Relaxed crystal structures

Eu2MgSi2 (P4/mbm), relaxed in r2SCAN:
{"group": "P4/mbm", "cell": {"a": 7.291, "c": 4.593}, "sites": [["Mg", "2a", 0, 0, 0], ["Eu", "4h", 0.1731, 0.6731, 0.5], ["Si", "4g", 0.3829, 0.8829, 0]]}

Gd2MgSi2 (P4/mbm), relaxed in r2SCAN:
{"group": "P4/mbm", "cell": {"a": 7.232, "c": 4.264}, "sites": [["Mg", "2a", 0, 0, 0], ["Gd", "4h", 0.1789, 0.6789, 0.5], ["Si", "4g", 0.3836, 0.8836, 0]]}

La2MgSb2 (P4/mbm), relaxed in r2SCAN:
{"group": "P4/mbm", "cell": {"a": 8.351, "c": 4.388}, "sites": [["Mg", "2a", 0, 0, 0], ["La", "4h", 0.1524, 0.6524, 0.5], ["Sb", "4g", 0.3438, 0.8438, 0]]}

Ca2MgSb2 (P4/mbm), no spin, relaxed in r2SCAN:
{"group": "P4/mbm", "cell": {"a": 8.136, "c": 4.386}, "sites": [["Mg", "2a", 0, 0, 0], ["Ca", "4h", 0.1444, 0.6444, 0.5], ["Sb", "4g", 0.335, 0.835, 0]]}

La2MgBi2 (P4/mbm), relaxed in r2SCAN:
{"group": "P4/mbm", "cell": {"a": 8.528, "c": 4.45}, "sites": [["Mg", "2a", 0, 0, 0], ["La", "4h", 0.153, 0.653, 0.5], ["Bi", "4g", 0.3445, 0.8445, 0]]}

La2MgAs2 (P4/mbm), relaxed in r2SCAN:
{"group": "P4/mbm", "cell": {"a": 7.955, "c": 4.131}, "sites": [["Mg", "2a", 0, 0, 0], ["La", "4h", 0.1518, 0.6518, 0.5], ["As", "4g", 0.341, 0.841, 0]]}

Ce2MgSn2 (P4/mbm), relaxed in r2SCAN:
{"group": "P4/mbm", "cell": {"a": 7.895, "c": 4.657}, "sites": [["Mg", "2a", 0, 0, 0], ["Ce", "4h", 0.1752, 0.6752, 0.5], ["Sn", "4g", 0.3712, 0.8712, 0]]}

LaMgSn (Pnma), no spin, relaxed in r2SCAN:
{"group": "Pnma", "cell": {"a": 7.856, "b": 4.695, "c": 9.24}, "sites": [["La", "4c", 0.0185, 0.25, 0.6811], ["Mg", "4c", 0.1522, 0.25, 0.066], ["Sn", "4c", 0.2746, 0.25, 0.3888]]}
